Relaxed surfaces of N4Ni4Li5 (P-6m2)

Miller indices refer to the conventional cell with roughly a = 7.5 Å, c = 3.5 Å. A slab's termination, or an adsorbate's site, needn't be the most stable one. Unless it was free, the lattice is the bulk crystal's, which may come from another functional.

A (11-20) slab (15 Li, 12 N and 12 Ni atoms), relaxed in r2SCAN:
39
Lattice="3.403 0 0 0 12.8334 0 0 0 25.0264" pbc="T T F"
Li 0 5.717 6.639
N 0 3.879 7.41
Ni 1.701 4.088 7.529
Ni 1.701 6.356 8.388
N 0 6.559 8.462
Li 0 2.193 8.56
N 0 0.187 9.013
Ni 1.701 0.207 9.051
Li 0 4.712 9.468
Li 0 11.126 9.687
Li 0 7.436 10.257
Ni 1.701 3.071 10.617
N 0 3.085 10.654
N 0 9.433 10.81
Ni 1.701 9.432 10.84
Li 0 1.044 10.938
Li 0 4.133 12.513
N 0 6.291 12.513
Ni 1.701 6.306 12.513
Li 0 8.296 12.513
Li 0 10.674 12.513
N 0 12.64 12.513
Ni 1.701 12.627 12.513
Li 0 1.044 14.088
N 0 9.433 14.216
Ni 1.701 9.432 14.186
N 0 3.085 14.373
Ni 1.701 3.071 14.409
Li 0 7.436 14.769
Li 0 11.126 15.339
Li 0 4.712 15.559
N 0 0.187 16.013
Ni 1.701 0.207 15.975
Li 0 2.193 16.466
Ni 1.701 6.356 16.638
N 0 6.559 16.564
Ni 1.701 4.088 17.497
N 0 3.879 17.617
Li 0 5.717 18.388

A (21-30) slab (25 Li, 20 N and 20 Ni atoms), relaxed in r2SCAN with the first 24 atoms held:
65
Lattice="3.403 0 0 0 19.6033 0 0 0 25.4576" pbc="T T F"
N 0 13.386 10.731
Ni 1.701 13.406 10.728
N 0 3.473 10.828
Ni 1.701 3.466 10.847
Li 0 1.281 11.014
Li 0 11.202 11.152
N 0 16.747 11.896
Ni 1.701 16.734 11.881
N 0 7.001 11.96
Ni 1.701 7.001 11.96
Li 0 5.08 12.33
Li 0 14.643 12.537
Li 0 2.8 12.769
N 0 0.784 13.157
Ni 1.701 0.804 13.153
N 0 10.474 13.253
Ni 1.701 10.467 13.272
Li 0 8.282 13.439
Li 0 18.203 13.577
N 0 4.145 14.321
Ni 1.701 4.132 14.306
N 0 14.002 14.385
Ni 1.701 14.002 14.385
Li 0 12.081 14.755
N 0 13.132 6.937
Ni 1.701 13.124 6.953
Li 0 15.133 7.151
N 0 4.408 7.711
Ni 1.701 4.603 7.778
Li 0 8.96 7.771
Ni 1.701 6.913 8.42
N 0 7.069 8.46
N 0 16.637 8.492
Ni 1.701 16.647 8.517
Li 0 2.588 8.735
Li 0 12.331 8.826
N 0 0.464 9.184
Ni 1.701 0.456 9.192
N 0 10.234 9.349
Ni 1.701 10.237 9.335
Li 0 5.303 9.671
Li 0 18.099 10.004
Li 0 15.402 10.132
Li 0 8.243 10.269
Li 0 2.339 15.143
Li 0 9.768 15.445
N 0 7.767 15.491
Ni 1.701 7.755 15.513
Li 0 5.677 15.627
Li 0 15.596 15.611
Ni 1.701 17.649 15.62
N 0 17.662 15.588
Li 0 0.013 15.765
N 0 11.35 16.713
Ni 1.701 11.352 16.687
N 0 1.581 17.031
Ni 1.701 1.58 17.019
Li 0 13.268 17.352
Li 0 7.453 17.503
Li 0 17.251 17.593
Ni 1.701 5.471 17.726
N 0 15.251 17.733
Ni 1.701 15.279 17.69
Li 0 3.439 17.846
N 0 5.45 17.767

A (10-10) slab (10 Li, 8 N and 8 Ni atoms), relaxed in r2SCAN with the first 11 atoms held:
26
Lattice="3.403 0 0 0 7.4094 0 0 0 25.7327" pbc="T T F"
N 0 0 11.308
Ni 1.701 0 11.308
N 0 3.705 11.393
Ni 1.701 3.705 11.413
Li 0 1.694 12.286
Li 0 5.715 12.286
Li 0 3.705 13.447
N 0 1.926 14.474
Ni 1.701 1.944 14.463
N 0 5.483 14.474
Ni 1.701 5.466 14.463
Li 0 0 6.974
N 0 1.729 8.111
Ni 1.701 1.695 8.122
N 0 5.68 8.111
Ni 1.701 5.714 8.122
Li 0 3.705 9.136
Li 0 0 9.359
Li 0 0 15.281
Li 0 3.705 15.881
N 0 0 17.383
Ni 1.701 0 17.37
N 0 3.705 17.946
Ni 1.701 3.705 17.939
Li 0 1.767 18.23
Li 0 5.643 18.23
